Relaxed structures from a DFT study of the recoil ejection of H from the surface of Si(100)-(2×1), with one OH and one H on each dimer, and every OH on the same side of the row

They can include metastable forms, forms that only their symmetry keeps from distorting, and reference structures, such as a clean host or a free molecule. Many lattices were held, and may come from another functional. Learned potentials proposed many of the starting structures, and made any amorphous part.

A slab (24 H, 4 O and 56 Si atoms), relaxed in r2SCAN with the first 32 atoms held:
84
Lattice="10.8715 0 0 0 10.8715 0 0 0 25" pbc="T T F"
H 0.806 0.806 2.006
H 6.239 0.804 2
H 1.912 1.912 2.006
H 7.35 1.914 2
H 3.524 3.524 2.006
H 8.957 3.522 2
H 4.63 4.63 2.006
H 10.068 4.632 2
H 0.804 6.239 2
H 6.242 6.242 2.006
H 7.348 7.348 2.006
H 1.914 7.35 2
H 3.522 8.957 2
H 8.959 8.959 2.006
H 4.632 10.068 2
H 10.066 10.066 2.006
Si 0 0 2.928
Si 5.436 0 2.928
Si 2.718 2.718 2.928
Si 8.154 2.718 2.928
Si 0 5.436 2.928
Si 5.436 5.436 2.928
Si 2.718 8.154 2.928
Si 8.154 8.154 2.928
Si 4.077 1.359 4.287
Si 9.513 1.359 4.287
Si 1.359 4.077 4.287
Si 6.795 4.077 4.287
Si 4.077 6.795 4.287
Si 9.513 6.795 4.287
Si 1.359 9.513 4.287
Si 6.795 9.513 4.287
Si 8.131 0.022 5.643
Si 5.457 2.697 5.643
Si 10.85 2.74 5.643
Si 8.175 5.414 5.643
Si 2.696 5.458 5.643
Si 0.021 8.132 5.643
Si 5.414 8.176 5.643
Si 2.739 10.85 5.643
Si 1.357 1.358 6.923
Si 4.076 4.077 6.923
Si 6.793 6.794 6.922
Si 9.512 9.512 6.922
Si 6.795 1.36 7.08
Si 9.513 4.077 7.08
Si 1.36 6.796 7.08
Si 4.077 9.513 7.08
Si 2.728 2.705 8.24
Si 5.444 5.426 8.244
Si 8.164 8.141 8.239
Si 0.008 10.861 8.244
Si 8.158 2.716 8.48
Si 0.004 5.433 8.478
Si 2.722 8.152 8.48
Si 5.44 10.869 8.478
Si 9.584 1.279 9.725
Si 4.014 1.424 9.732
Si 1.432 3.995 9.716
Si 6.73 4.144 9.733
Si 4.148 6.715 9.726
Si 9.449 6.86 9.732
Si 6.867 9.43 9.715
Si 1.294 9.579 9.734
Si 2.218 0.503 10.943
Si 0.499 2.209 10.945
Si 4.936 3.22 10.942
Si 3.212 4.921 10.944
Si 7.655 5.938 10.943
Si 5.936 7.643 10.945
Si 10.37 8.656 10.942
Si 8.646 10.357 10.943
H 2.583 0.138 12.344
H 5.298 2.855 12.344
H 8.021 5.572 12.343
H 10.731 8.29 12.344
O 10.852 2.609 12.477
O 2.675 5.298 12.476
O 5.418 8.042 12.477
O 8.107 10.734 12.474
H 8.642 0.486 12.98
H 0.522 3.246 12.96
H 3.212 5.922 12.981
H 5.959 8.68 12.959
